Relaxed surfaces of Sr4IrZn3 (Pm)

Miller indices refer to the conventional cell with roughly a = 8.4 Å, b = 4.5 Å, c = 6.3 Å, beta = 90.3°. A slab's termination, or an adsorbate's site, needn't be the most stable one. Unless it was free, the lattice is the bulk crystal's, which may come from another functional.

A (101) slab (3 Ir, 12 Sr and 9 Zn atoms), relaxed in r2SCAN with the first 10 atoms held:
24
Lattice="4.4096 0 0 0 10.4932 0 0 0 29.8277" pbc="T T F"
Sr 2.205 3.621 11.91
Sr 0 0.142 12.809
Sr 0 6.284 13.795
Zn 2.205 8.677 14.269
Zn 0 3.06 14.612
Zn 2.205 4.045 15.254
Ir 0 8.965 15.464
Sr 2.205 0.768 15.994
Sr 2.205 7.149 17.019
Sr 0 3.671 17.917
Sr 0 7.077 7.815
Sr 0 2.739 8.693
Zn 2.205 5.122 9.129
Zn 0 9.977 9.576
Zn 2.205 0.565 10.102
Ir 0 5.42 10.278
Sr 2.205 7.731 10.887
Sr 0 9.755 18.898
Zn 2.205 1.691 19.288
Zn 0 6.464 19.832
Zn 2.205 7.559 20.296
Ir 0 1.896 20.437
Sr 2.205 4.147 21.281
Sr 2.205 0.29 22.028

A (101) slab (6 Ir, 24 Sr and 18 Zn atoms), relaxed in r2SCAN with the first 20 atoms held:
48
Lattice="4.4096 0 0 0 20.9864 0 0 0 30.7258" pbc="T T F"
Sr 2.205 3.621 11.91
Sr 2.205 14.114 11.91
Sr 0 0.142 12.809
Sr 0 10.636 12.809
Sr 0 6.284 13.795
Sr 0 16.777 13.795
Zn 2.205 8.677 14.269
Zn 2.205 19.17 14.269
Zn 0 3.06 14.612
Zn 0 13.553 14.612
Zn 2.205 4.045 15.254
Zn 2.205 14.538 15.254
Ir 0 8.965 15.464
Ir 0 19.458 15.464
Sr 2.205 0.768 15.994
Sr 2.205 11.261 15.994
Sr 2.205 7.149 17.019
Sr 2.205 17.642 17.019
Sr 0 3.671 17.917
Sr 0 14.164 17.917
Sr 0 17.638 7.854
Sr 0 2.756 8.745
Sr 0 13.355 8.685
Zn 2.205 5.017 9.231
Zn 2.205 15.69 9.155
Zn 0 20.497 9.588
Zn 0 10.216 9.68
Zn 2.205 0.554 10.113
Zn 2.205 11.206 10.178
Ir 0 15.982 10.319
Ir 0 5.296 10.456
Sr 2.205 7.729 10.521
Sr 2.205 18.268 10.919
Sr 0 9.754 18.841
Sr 0 20.283 19.097
Zn 2.205 12.152 19.265
Zn 2.205 1.754 19.357
Zn 0 6.539 19.784
Zn 0 16.942 19.764
Zn 2.205 7.621 20.26
Ir 0 12.328 20.41
Zn 2.205 17.883 20.422
Ir 0 2.055 20.499
Sr 2.205 4.362 21.218
Sr 2.205 14.551 21.299
Sr 2.205 10.69 21.983
Sr 2.205 0.712 22.287
Sr 0 18.047 22.786

A (10-1) slab (3 Ir, 12 Sr and 9 Zn atoms), relaxed in r2SCAN with the first 8 atoms held:
24
Lattice="4.4096 0 0 0 10.7796 0 0 0 28.9163" pbc="T T F"
Sr 2.205 2.664 12.673
Zn 0 10.705 13.003
Zn 2.205 5.758 13.244
Ir 0 4.717 13.898
Zn 2.205 10.41 14.141
Sr 0 7.766 14.635
Sr 0 1.727 15.797
Sr 2.205 4.946 16.243
Sr 2.205 6.358 7.67
Zn 0 3.765 8.138
Zn 2.205 9.261 8.311
Ir 0 8.272 9.065
Sr 0 0.645 9.222
Zn 2.205 3.369 9.261
Sr 0 5.512 10.831
Sr 2.205 8.717 11.284
Sr 2.205 9.746 17.674
Zn 0 6.98 17.894
Zn 2.205 2.042 18.293
Zn 2.205 6.708 18.976
Ir 0 0.967 19.06
Sr 0 4.102 19.59
Sr 0 8.564 20.64
Sr 2.205 1.066 21.211

A (001) slab (3 Ir, 12 Sr and 9 Zn atoms), relaxed in r2SCAN with the first 14 atoms held:
24
Lattice="4.4096 0 0 0 8.6374 0 0 0 33.7775" pbc="T T F"
Ir 0 8.157 11.879
Sr 2.205 5.773 12.06
Sr 2.205 1.057 13.665
Zn 0 3.723 13.906
Zn 2.205 4.137 15.006
Sr 0 6.805 15.154
Sr 0 2.26 16.933
Zn 2.205 8.455 16.952
Ir 0 7.98 18.086
Sr 2.205 5.596 18.266
Sr 2.205 0.881 19.871
Zn 0 3.547 20.112
Zn 2.205 3.961 21.213
Sr 0 6.629 21.36
Zn 0 4.024 7.825
Zn 2.205 4.479 8.917
Sr 0 7.061 8.983
Sr 0 2.384 10.586
Zn 2.205 8.609 10.789
Sr 0 2.19 23.111
Zn 2.205 8.372 23.094
Ir 0 7.935 24.194
Sr 2.205 5.636 24.645
Sr 2.205 0.466 26.101

A (100) slab (2 Ir, 8 Sr and 6 Zn atoms), relaxed in r2SCAN with the first 7 atoms held:
16
Lattice="4.4096 0 0 0 6.2087 0 0 0 31.1168" pbc="T T F"
Zn 2.205 2.747 11.963
Ir 0 3.894 12.405
Sr 0 0.997 13.663
Sr 2.205 4.142 14.783
Zn 2.205 0.925 16.334
Zn 0 6.046 16.779
Sr 0 2.904 18.155
Zn 2.205 0.522 7.929
Zn 0 5.809 8.431
Sr 0 2.721 9.431
Sr 2.205 5.661 10.907
Sr 2.205 5.871 19.417
Zn 2.205 3.018 20.598
Ir 0 4.208 21.165
Sr 0 1.244 22.137
Sr 2.205 4.392 23.347
